Relaxed structures from a DFT study of these cases:
- N on O's site with added F near the interface of amorphous Al2O3 on amorphous InGaZnO4
- N on O's site near the interface of amorphous Al2O3 on amorphous InGaZnO4

They can include metastable forms and reference structures, such as a clean host or a free molecule. Learned potentials proposed many of the starting structures, and made any amorphous part.

A periodic cell (Al52FGa20In20NO157Zn20), relaxed in r2SCAN:
271
Lattice="11 0 0 0 11 0 0 0 25.6374" pbc="T T T"
O 7.579 9.473 0.222
O 0.283 9.912 0.25
Ga 8.292 3.753 0.331
In 2.57 3.936 0.493
Zn 6.938 0.242 0.648
Zn 3.563 0.513 0.677
O 5.71 7.178 0.661
Ga 5.692 5.293 1.097
O 8.968 5.32 1.128
In 3.582 7.497 1.063
O 1.391 7.709 1.131
In 9.415 9.071 1.054
O 5.858 3.209 1.187
In 10.949 6.135 1.179
O 3.836 5.378 1.304
O 3.099 2.182 1.623
O 9.088 2.65 1.607
Zn 10.985 2.882 1.643
O 3.361 9.771 1.573
O 0.422 0.965 1.748
Zn 1.484 9.627 1.838
O 0.945 4.45 2.168
O 5.819 0.231 2.323
O 9.654 7.529 2.542
O 8.826 10.566 2.47
Ga 5.823 2.065 2.565
O 6.4 5.523 2.882
Zn 8.462 5.794 3.001
Ga 10.393 0.281 3.091
O 4.327 7.661 3.083
Ga 2.863 1.982 3.415
Zn 8.843 2.855 3.511
O 0.424 9.705 3.495
In 4.316 9.838 3.459
O 1.056 6.681 3.683
O 7.198 1.985 3.787
O 4.617 2.62 3.884
Ga 1.379 4.839 3.949
Zn 5.041 4.619 4.012
Ga 10.754 7.962 3.968
O 2.93 0.307 4.111
In 7.406 10.844 4.117
Zn 2.874 7.085 4.212
O 1.665 2.974 4.341
O 9.359 4.499 4.298
In 6.021 7.25 4.344
O 10.132 1.436 4.495
O 3.248 5.164 4.544
O 6.047 9.318 4.468
O 7.944 6.841 4.989
Zn 1.641 10.158 5.018
O 2.977 8.78 5.102
Ga 5.706 2.328 5.512
O 6.244 4.096 5.508
O 8.791 10.015 5.493
Zn 0.088 2.966 5.605
O 10.682 8.087 5.771
O 6.564 0.785 5.899
O 0.879 4.869 5.861
In 8.216 4.935 5.984
O 5.138 6.737 6.247
In 2.814 3.979 6.336
In 9.802 0.52 6.481
O 4.131 2.248 6.573
In 8.691 8.18 6.589
Zn 0.3 6.476 6.702
O 0.863 10.696 6.713
In 3.888 8.232 6.894
O 9.671 2.633 6.992
Zn 2.722 0.886 7.078
O 1.467 2.475 7.105
O 4.151 10.333 7.265
O 9.432 6.24 7.363
O 1.765 7.61 7.582
In 6.376 10.705 7.618
Zn 5.6 5.425 7.711
O 7.055 8.686 7.818
O 7.374 4.498 7.878
Ga 0.845 9.229 7.865
O 3.962 4.432 7.997
O 8.413 0.377 8.086
In 8.066 2.561 8.478
O 6.078 1.828 8.584
Ga 4.408 2.675 8.556
O 10.142 9.019 8.586
In 0.249 3.02 8.721
Zn 8.625 5.512 9.036
O 4.199 8.256 9.004
O 3.314 1.104 9.091
Ga 3.894 10.178 9.158
O 1.985 9.686 9.329
O 10.958 1.058 9.386
Zn 2.333 7.489 9.51
O 9.479 3.808 9.603
O 5.858 5.949 9.714
In 6.26 8.028 9.679
O 5.722 10.283 9.744
O 1.654 3.899 9.947
In 9.361 10.905 9.902
Zn 1.613 0.431 10.058
Ga 10.025 7.921 10.124
O 8.37 7.07 10.204
O 0.538 6.943 10.345
Zn 6.202 1.141 10.436
O 4.492 3.275 10.401
O 8.154 1.537 10.494
Ga 4.65 5.091 10.883
O 3.303 6.494 10.873
Ga 2.787 2.931 11.123
O 9.807 9.41 11.268
O 2.016 1.371 11.638
In 9.248 2.893 11.646
In 1.182 5.361 11.558
Zn 7.605 6.315 11.953
Ga 4.048 7.715 12.031
O 5.865 8.042 11.967
O 3.385 9.531 11.956
O 5.704 1.12 12.195
O 0.021 3.718 12.236
O 2.949 4.396 12.241
O 8.337 4.62 12.381
O 5.692 5.308 12.495
Zn 4.804 10.581 12.659
O 10.072 1.213 12.826
Ga 0.909 1.33 13.093
Ga 9.746 9.023 13.084
O 8.278 7.842 13.157
F 3.814 2.203 13.442
O 0.472 8.326 13.436
Ga 2.188 9.195 13.415
O 3.119 7.454 13.549
Ga 5.773 2.306 13.577
N 5.724 4.35 13.684
O 0.692 5.644 13.68
Ga 6.628 8.398 13.743
O 7.647 2.389 13.878
Al 0.076 4.048 14.014
Zn 3.628 4.166 13.974
Al 7.894 4.178 14.021
O 1.46 10.826 13.987
O 6.141 10.128 14.08
O 1.103 2.65 14.327
O 9.445 10.049 14.551
Al 0.58 7.035 14.685
In 9.197 1.193 14.789
O 9.511 3.843 14.836
O 7.554 5.655 15
O 5.676 7.528 15.157
O 3.077 9.309 15.155
Al 5.733 5.565 15.292
O 5.384 1.565 15.371
O 3.946 5.757 15.38
Al 3.562 7.554 15.363
O 10.119 7.319 15.613
Al 6.169 10.988 15.641
Al 1.919 10.511 15.734
O 3.079 3.499 15.842
O 1.867 6.9 15.848
Al 9.757 9.073 16.007
Al 1.365 2.577 16.116
O 7.807 0.367 16.223
O 0.68 4.327 16.188
Al 2.366 5.17 16.194
Al 8.55 6.595 16.16
O 2.266 1.089 16.337
O 8.101 8.38 16.32
O 10.535 1.939 16.44
Al 4.607 2.78 16.441
O 0.4 9.747 16.403
O 5.765 4.159 16.525
Al 9.821 3.638 16.686
O 5.495 9.784 16.755
Al 6.427 8.198 16.91
O 8.043 2.9 17.221
O 8.975 5.197 17.197
O 3.96 7.719 17.316
O 6.808 6.422 17.353
Al 7.24 4.48 17.512
O 2.688 10.217 17.696
Al 7.866 1.239 17.769
Al 4.17 9.38 17.843
O 2.515 5.271 17.94
O 4.284 2.034 17.973
O 1.525 2.631 18.096
Al 0.929 9.623 18.113
Al 2.614 1.117 18.182
Al 2.73 6.947 18.379
O 10.3 3.546 18.524
O 6.457 0.582 18.635
O 1.361 8.003 18.608
O 10.17 9.138 18.625
Al 10.866 1.839 18.691
Al 1.122 4.356 18.674
O 6.678 8.53 18.7
O 9.294 0.875 18.756
O 0.845 0.255 18.859
O 0.091 5.792 18.923
Al 7.195 6.834 19.143
Al 9.418 5.079 19.213
O 7.431 4.767 19.286
Al 10.671 7.48 19.314
O 8.923 6.876 19.366
Al 5.115 1.557 19.497
O 4.52 9.396 19.635
Al 9.453 10.366 19.672
Al 6.356 10.005 19.778
O 3.33 0.929 19.9
O 3.454 6.785 19.98
O 1.856 4.281 20.375
O 5.944 6.421 20.35
O 0.429 1.956 20.481
O 5.996 2.829 20.474
O 7.962 10.208 20.505
Al 4.839 7.798 20.747
Al 0.946 0.236 20.75
Al 6.166 4.654 20.769
O 5.559 0.384 20.885
O 9.75 4.732 20.945
O 2.042 9.799 20.87
O 0.091 7.51 21.039
Al 3.738 10.503 20.957
Al 2.946 5.504 21.078
O 10.404 10.434 21.115
Al 1.293 3.032 21.503
O 6.184 8.807 21.463
O 4.374 4.593 21.634
Al 6.601 1.68 21.831
Al 0.046 5.803 21.818
Al 1.654 8.202 21.791
O 3.606 8.286 22.017
Al 7.581 9.634 22.133
O 1.819 6.309 22.175
O 8.27 2.355 22.265
O 7.184 4.87 22.302
Al 8.87 4.215 22.4
O 2.689 2.482 22.516
O 0.988 0.503 22.562
O 0.416 3.999 22.653
O 3.86 10.959 22.766
Al 4.149 3.392 22.919
Al 10.592 10.264 22.895
O 6.98 0.115 23.012
O 9.045 9.09 22.996
O 5.614 2.418 23.136
O 9.774 5.949 23.099
Al 2.466 0.879 23.324
O 0.758 8.887 23.291
O 5.019 6.448 23.605
Al 4.141 7.919 23.636
Al 6.571 5.761 23.716
Al 5.344 10.834 23.74
Al 9.268 7.473 23.765
Al 8.709 1.74 23.886
O 9.991 0.538 24.213
O 9.307 3.553 24.227
O 7.574 7.165 24.199
Al 0.091 3.946 24.348
O 5.355 9.13 24.261
O 4.062 3.487 24.689
O 2.821 8.046 24.762
O 2.151 0.533 24.98
Al 5.713 2.654 25.027
Al 1.041 8.395 25.017
O 6.689 4.606 25.107
O 5.197 0.815 25.225
O 7.5 1.952 25.188
O 0.992 5.159 25.223
O 10.263 7.664 25.231
Al 6.554 8.22 25.206
O 0.591 2.58 25.346
Al 0.447 0.744 25.515

A periodic cell (Al52FGa20In20NO157Zn20), relaxed in r2SCAN:
271
Lattice="11 0 0 0 11 0 0 0 25.6374" pbc="T T T"
O 7.581 9.47 0.218
O 0.287 9.914 0.243
Ga 8.304 3.755 0.307
In 2.579 3.945 0.479
Zn 6.955 0.244 0.678
Zn 3.563 0.534 0.681
O 5.715 7.179 0.654
In 9.419 9.084 1.045
Ga 5.699 5.294 1.067
O 8.969 5.332 1.093
In 3.587 7.507 1.073
O 1.398 7.714 1.131
O 5.864 3.228 1.172
In 10.952 6.141 1.162
O 3.844 5.38 1.309
O 3.093 2.202 1.632
O 9.092 2.667 1.602
Zn 10.994 2.895 1.631
O 3.35 9.804 1.591
O 0.414 0.973 1.738
Zn 1.473 9.635 1.842
O 0.934 4.473 2.171
O 5.824 0.278 2.346
O 8.795 10.601 2.449
O 9.643 7.542 2.533
Ga 5.804 2.111 2.567
O 6.397 5.55 2.861
Zn 8.449 5.812 2.953
Ga 10.368 0.302 3.076
O 4.302 7.692 3.085
Ga 2.844 2.021 3.426
Zn 8.85 2.882 3.499
O 0.397 9.727 3.491
In 4.276 9.874 3.485
O 1.048 6.716 3.7
O 7.168 2.077 3.812
O 4.597 2.676 3.881
Zn 4.99 4.688 3.966
Ga 1.339 4.873 3.961
Ga 10.73 7.979 3.97
O 2.905 0.356 4.147
In 7.376 10.912 4.118
O 1.633 3.006 4.349
O 9.354 4.549 4.26
Zn 2.87 7.116 4.256
In 6.033 7.312 4.29
O 10.106 1.468 4.476
O 6.027 9.379 4.463
O 3.206 5.187 4.553
O 7.93 6.892 4.997
Zn 1.599 10.189 5.028
O 2.95 8.828 5.116
Ga 5.704 2.417 5.5
O 6.173 4.22 5.52
O 8.765 10.057 5.466
Zn 0.108 2.962 5.634
O 10.65 8.117 5.771
O 6.579 0.886 5.929
O 0.845 4.907 5.888
In 8.266 4.986 5.962
O 5.063 6.817 6.128
In 2.786 4.038 6.365
In 9.762 0.552 6.465
O 4.131 2.322 6.575
In 8.664 8.235 6.589
Zn 0.273 6.524 6.738
O 0.812 10.744 6.716
In 3.866 8.28 6.921
O 9.7 2.644 7.008
Zn 2.731 0.929 7.07
O 1.477 2.514 7.144
O 4.133 10.388 7.277
Zn 5.629 5.388 7.387
O 9.389 6.296 7.393
O 1.732 7.676 7.603
In 6.336 10.808 7.647
O 7.405 4.442 7.793
O 7.039 8.801 7.8
Ga 0.801 9.288 7.883
O 3.979 4.503 8.013
O 8.412 0.424 8.109
In 8.055 2.561 8.491
O 6.045 1.888 8.642
Ga 4.376 2.72 8.563
O 10.095 9.051 8.601
In 0.22 3.057 8.749
Zn 8.493 5.535 9.037
O 4.185 8.321 9.027
O 3.307 1.161 9.084
Ga 3.855 10.218 9.181
O 5.934 6.093 9.297
O 1.939 9.773 9.327
O 10.922 1.144 9.538
O 9.417 3.819 9.626
Zn 2.262 7.582 9.559
In 6.299 8.135 9.657
O 5.681 10.372 9.776
In 9.341 10.925 9.941
O 1.629 3.937 9.971
Zn 1.633 0.538 10.086
Ga 9.968 7.928 10.136
O 0.473 6.947 10.347
O 8.315 7.072 10.26
O 4.473 3.425 10.398
Ga 4.721 5.277 10.399
Zn 6.097 1.241 10.527
O 8.047 1.497 10.553
O 3.226 6.419 10.749
Ga 2.799 3.072 11.195
O 9.819 9.422 11.276
In 9.211 2.838 11.643
In 1.075 5.35 11.567
O 2.141 1.435 11.674
O 3.347 9.331 11.81
Ga 4.215 7.53 11.945
O 5.879 8.486 11.968
O 5.426 5.92 12.08
Zn 7.582 6.283 12.084
O 5.194 1.123 12.184
O 10.956 3.651 12.261
Zn 4.997 10.264 12.347
O 8.052 4.455 12.363
O 2.675 4.316 12.519
O 10.07 1.097 12.773
Ga 0.906 1.276 13.018
O 8.301 7.904 13.127
Ga 9.806 9.051 13.094
Ga 2.258 9.13 13.299
Zn 4.078 5.18 13.436
O 0.536 8.301 13.387
O 3.279 7.311 13.504
O 0.432 5.65 13.633
Ga 5.861 1.863 13.677
F 5.188 3.55 13.656
O 7.646 2.208 13.783
Ga 6.686 8.446 13.807
O 1.525 10.768 13.881
Al 0.142 3.969 14.055
Al 7.976 3.991 14.057
O 6.227 10.211 14.107
O 1.06 2.489 14.338
Al 0.611 7.02 14.635
O 9.521 10.021 14.606
O 8.016 5.885 14.729
In 9.289 1.15 14.806
O 9.544 3.573 14.81
O 3.09 9.238 15.074
O 5.735 7.588 15.245
N 7.051 4.838 15.345
Al 3.599 7.527 15.336
O 5.321 1.481 15.429
O 4.029 5.696 15.37
Al 1.948 10.473 15.622
O 1.937 6.787 15.72
O 10.292 7.39 15.705
Al 6.187 10.95 15.722
O 3.038 3.412 15.885
O 0.656 4.269 16.046
Al 1.424 2.5 16.105
Al 2.386 5.054 16.116
Al 5.625 5.7 16.05
Al 8.778 6.614 16.145
Al 9.852 9.102 16.102
O 7.837 0.331 16.242
O 2.294 0.993 16.332
O 8.219 8.346 16.391
O 0.491 9.76 16.393
O 10.594 1.857 16.528
Al 4.522 2.743 16.509
Al 9.866 3.567 16.68
O 5.524 9.75 16.812
Al 6.55 8.254 16.937
O 5.518 4.112 17.051
O 8.117 2.816 17.207
O 9.03 5.177 17.16
O 3.943 7.646 17.293
Al 7.292 4.363 17.377
O 6.679 6.449 17.358
O 2.75 10.146 17.743
Al 7.906 1.184 17.799
O 2.481 5.225 17.876
Al 4.205 9.291 17.88
O 4.272 1.835 17.975
O 1.56 2.585 18.086
Al 1.005 9.595 18.095
Al 2.623 1.02 18.194
Al 2.72 6.876 18.366
O 10.339 3.52 18.505
Al 10.896 1.791 18.632
O 1.365 7.95 18.567
O 10.197 9.121 18.556
O 6.5 0.535 18.662
Al 1.152 4.296 18.696
O 6.743 8.506 18.728
O 0.888 0.216 18.843
O 9.328 0.828 18.774
O 0.127 5.746 18.953
Al 7.21 6.767 19.131
O 7.474 4.756 19.208
Al 9.431 5.044 19.181
O 8.948 6.853 19.286
Al 10.691 7.447 19.279
Al 5.12 1.494 19.506
O 4.561 9.333 19.658
Al 9.486 10.316 19.669
Al 6.394 9.966 19.806
O 3.306 0.876 19.966
O 3.473 6.737 19.959
O 5.966 6.378 20.342
O 1.899 4.229 20.371
O 0.446 1.923 20.455
O 6.016 2.785 20.459
O 8.003 10.175 20.528
Al 0.996 0.212 20.727
Al 6.193 4.606 20.721
Al 4.868 7.752 20.757
O 5.576 0.338 20.898
O 9.74 4.719 20.926
O 2.053 9.738 20.857
O 0.084 7.497 21.014
Al 3.748 10.437 20.981
Al 2.966 5.468 21.072
O 10.456 10.388 21.094
Al 1.306 2.987 21.495
O 6.22 8.762 21.481
O 4.397 4.565 21.626
Al 6.616 1.649 21.827
Al 0.042 5.784 21.782
Al 1.653 8.169 21.777
O 3.626 8.257 22.01
O 1.819 6.284 22.142
Al 7.605 9.609 22.152
O 8.281 2.33 22.257
O 7.197 4.842 22.274
Al 8.88 4.182 22.383
O 1.018 0.478 22.544
O 2.699 2.468 22.529
O 0.414 3.971 22.627
O 3.874 10.924 22.782
Al 4.165 3.372 22.912
Al 10.622 10.247 22.877
O 7.001 0.096 23.023
O 9.076 9.078 23.003
O 5.622 2.385 23.132
O 9.796 5.934 23.09
Al 2.485 0.862 23.322
O 0.776 8.862 23.284
O 5.035 6.441 23.593
Al 4.156 7.912 23.636
Al 6.588 5.749 23.682
Al 9.291 7.456 23.761
Al 5.362 10.828 23.753
Al 8.716 1.719 23.88
O 10.013 0.532 24.197
O 9.316 3.541 24.213
O 7.588 7.155 24.183
Al 0.1 3.946 24.326
O 5.369 9.121 24.261
O 4.079 3.484 24.683
O 2.838 8.041 24.767
O 2.157 0.535 24.98
Al 5.727 2.645 25.02
Al 1.055 8.393 25.015
O 6.701 4.601 25.08
O 5.207 0.811 25.239
O 7.513 1.946 25.186
O 1.002 5.157 25.207
O 10.276 7.66 25.231
Al 6.57 8.209 25.196
O 0.598 2.585 25.338
Al 0.452 0.748 25.505

A periodic cell (Al52FGa20In20NO157Zn20), relaxed in r2SCAN:
271
Lattice="11 0 0 0 11 0 0 0 25.6374" pbc="T T T"
O 7.584 9.475 0.227
Ga 8.313 3.747 0.312
O 0.29 9.914 0.25
In 2.585 3.945 0.494
Zn 6.969 0.246 0.709
Zn 3.57 0.537 0.694
O 5.724 7.185 0.675
Ga 5.705 5.296 1.069
O 8.983 5.327 1.086
In 3.593 7.511 1.087
O 1.403 7.716 1.146
In 9.42 9.089 1.052
O 5.859 3.227 1.176
In 10.959 6.144 1.169
O 3.852 5.379 1.328
O 9.092 2.665 1.618
Zn 10.996 2.896 1.643
O 3.341 9.823 1.622
O 0.412 0.973 1.746
O 3.093 2.202 1.651
Zn 1.466 9.638 1.852
O 0.933 4.478 2.179
O 5.821 0.29 2.366
O 8.773 10.614 2.449
O 9.628 7.546 2.54
Ga 5.784 2.122 2.575
O 6.402 5.558 2.861
Zn 8.447 5.812 2.932
Ga 10.348 0.315 3.076
O 4.293 7.701 3.091
Ga 2.832 2.034 3.445
Zn 8.846 2.889 3.513
O 0.371 9.732 3.488
In 4.253 9.885 3.518
O 1.03 6.721 3.716
O 7.146 2.113 3.829
O 4.585 2.699 3.889
Zn 4.963 4.713 3.945
Ga 1.309 4.877 3.975
Ga 10.711 7.984 3.982
In 7.363 10.934 4.131
O 2.902 0.385 4.209
O 9.356 4.57 4.246
O 1.598 3.007 4.347
Zn 2.865 7.113 4.262
In 6.045 7.335 4.264
O 10.077 1.47 4.48
O 6.016 9.399 4.471
O 3.179 5.181 4.557
O 7.923 6.92 5.021
Zn 1.565 10.191 5.021
O 2.919 8.836 5.108
Ga 5.723 2.451 5.49
O 6.159 4.267 5.511
O 8.743 10.068 5.481
Zn 0.116 2.944 5.655
O 10.642 8.145 5.783
O 0.829 4.917 5.906
O 6.599 0.926 5.95
In 8.296 5.013 5.957
O 5.003 6.825 6.048
In 2.776 4.08 6.39
In 9.739 0.553 6.484
O 4.146 2.376 6.574
In 8.65 8.26 6.618
Zn 0.269 6.545 6.745
O 0.79 10.769 6.703
In 3.851 8.279 6.908
Zn 2.737 0.955 6.997
O 9.728 2.627 7.026
O 1.494 2.538 7.152
O 4.142 10.406 7.215
Zn 5.636 5.369 7.253
O 9.385 6.32 7.395
O 1.719 7.693 7.6
In 6.338 10.851 7.671
O 7.44 4.405 7.759
O 7.01 8.852 7.808
Ga 0.766 9.299 7.85
O 3.983 4.532 8.053
O 8.42 0.425 8.164
In 8.089 2.563 8.508
O 6.054 1.898 8.638
Ga 4.372 2.712 8.55
O 10.076 9.052 8.593
In 0.252 3.071 8.777
O 3.281 1.175 9.032
Zn 8.48 5.531 9.016
O 4.162 8.352 9.012
O 5.909 6.133 9.066
Ga 3.81 10.25 9.084
O 1.911 9.808 9.281
O 10.915 1.167 9.582
O 9.449 3.846 9.625
Zn 2.192 7.655 9.589
In 6.274 8.112 9.631
O 5.578 10.428 9.824
O 1.681 3.923 9.995
In 9.335 10.959 10.027
Zn 1.637 0.567 10.088
Ga 4.642 5.314 10.132
Ga 9.938 7.92 10.119
O 8.268 7.087 10.211
O 4.515 3.427 10.372
O 0.437 6.939 10.366
Zn 6.09 1.397 10.555
O 8.046 1.563 10.583
O 3.163 6.402 10.677
Ga 2.859 3.079 11.234
O 9.759 9.385 11.293
In 1.136 5.349 11.599
O 2.212 1.421 11.685
In 9.272 2.88 11.663
O 5.502 6.081 11.712
O 3.176 9.225 11.732
Ga 4.195 7.527 11.872
Zn 4.771 10.319 11.869
Zn 7.528 6.273 12.011
O 5.791 8.642 11.999
O 5.207 1.095 12.201
O 0.068 3.588 12.27
O 8.262 4.552 12.392
O 2.793 4.342 12.537
O 10.089 1.085 12.747
Ga 0.93 1.28 13.007
Ga 9.758 8.954 13.106
O 8.213 7.845 13.159
Zn 4.257 5.249 13.319
Ga 2.215 9.083 13.313
O 0.511 8.244 13.417
O 3.387 7.21 13.48
O 0.418 5.619 13.625
Ga 6.042 1.347 13.781
O 7.665 2.175 13.83
Ga 6.623 8.59 13.756
O 1.521 10.748 13.871
F 4.998 3.118 14.007
Al 7.816 4.034 14.029
N 5.916 4.389 13.981
Al 0.101 3.954 14.085
O 6.45 10.382 14.218
O 1.017 2.46 14.366
O 9.504 9.974 14.587
Al 0.575 6.959 14.676
In 9.341 1.127 14.809
O 9.464 3.626 14.832
O 7.621 5.596 15.012
O 3.06 9.173 15.044
O 5.729 7.63 15.159
Al 3.66 7.473 15.34
O 4.104 5.712 15.513
O 5.414 1.316 15.569
Al 5.854 5.471 15.619
Al 1.937 10.433 15.619
O 1.952 6.75 15.696
O 10.18 7.291 15.67
O 3.072 3.375 15.915
Al 6.345 10.877 15.937
Al 1.438 2.499 16.116
O 0.666 4.252 16.054
Al 2.482 5.042 16.118
Al 8.627 6.529 16.134
Al 9.785 9.037 16.086
O 2.278 0.967 16.323
O 8.01 0.265 16.364
Al 4.605 2.688 16.427
O 8.143 8.289 16.385
O 0.46 9.694 16.378
O 10.586 1.853 16.545
Al 9.863 3.559 16.691
O 5.799 3.996 16.734
Al 6.453 8.102 16.916
O 5.531 9.668 16.851
O 8.991 5.131 17.207
O 8.131 2.815 17.283
O 6.717 6.304 17.314
O 3.949 7.657 17.317
Al 7.3 4.338 17.6
O 2.743 10.143 17.724
Al 7.97 1.185 17.868
O 2.497 5.212 17.887
Al 4.188 9.28 17.901
O 4.297 1.916 17.977
O 1.572 2.567 18.096
Al 0.991 9.582 18.081
Al 2.653 1.03 18.172
Al 2.732 6.867 18.361
O 10.368 3.516 18.53
O 6.507 0.508 18.631
O 1.374 7.946 18.575
O 10.193 9.103 18.575
Al 10.924 1.786 18.663
Al 1.173 4.29 18.691
O 6.699 8.417 18.722
O 0.889 0.193 18.858
O 9.356 0.853 18.876
O 0.148 5.744 18.965
Al 7.212 6.736 19.149
Al 9.48 5.037 19.218
O 7.478 4.729 19.33
O 8.953 6.824 19.322
Al 10.701 7.441 19.292
Al 5.132 1.488 19.493
O 4.562 9.328 19.672
Al 9.507 10.299 19.689
Al 6.399 9.918 19.788
O 3.349 0.863 19.932
O 3.471 6.731 19.967
O 1.913 4.223 20.378
O 5.959 6.355 20.366
O 0.48 1.907 20.478
O 6.011 2.779 20.471
O 8.007 10.118 20.508
Al 0.997 0.192 20.743
Al 6.173 4.599 20.794
Al 4.866 7.739 20.759
O 5.606 0.326 20.885
O 2.077 9.742 20.882
O 9.768 4.703 20.958
O 0.1 7.487 21.029
Al 3.771 10.445 20.978
Al 2.97 5.465 21.082
O 10.461 10.369 21.121
Al 1.326 2.986 21.507
O 6.218 8.745 21.489
O 4.399 4.561 21.658
Al 6.617 1.636 21.831
Al 0.06 5.778 21.811
Al 1.67 8.162 21.79
O 3.631 8.229 22.026
Al 7.608 9.592 22.148
O 1.831 6.275 22.164
O 8.282 2.323 22.265
O 7.202 4.836 22.314
Al 8.885 4.174 22.401
O 2.714 2.445 22.534
O 1.022 0.459 22.567
O 0.448 3.969 22.648
O 3.893 10.921 22.783
Al 4.167 3.357 22.932
Al 10.627 10.234 22.898
O 7.012 0.085 23.023
O 9.076 9.07 23.015
O 5.628 2.375 23.143
O 9.808 5.926 23.113
Al 2.494 0.842 23.331
O 0.782 8.848 23.299
O 5.042 6.43 23.637
Al 6.598 5.75 23.713
Al 4.164 7.902 23.65
Al 9.299 7.452 23.776
Al 5.376 10.82 23.764
Al 8.718 1.709 23.886
O 10.015 0.527 24.212
O 9.327 3.53 24.218
O 7.598 7.154 24.204
Al 0.111 3.945 24.339
O 5.375 9.115 24.27
O 4.084 3.473 24.699
O 2.848 8.047 24.785
O 2.167 0.532 24.992
Al 5.731 2.632 25.032
Al 1.062 8.391 25.028
O 6.714 4.601 25.103
O 7.519 1.944 25.196
O 1.014 5.158 25.219
O 10.281 7.661 25.246
Al 6.575 8.21 25.209
O 5.217 0.801 25.252
O 0.606 2.585 25.354
Al 0.458 0.749 25.513
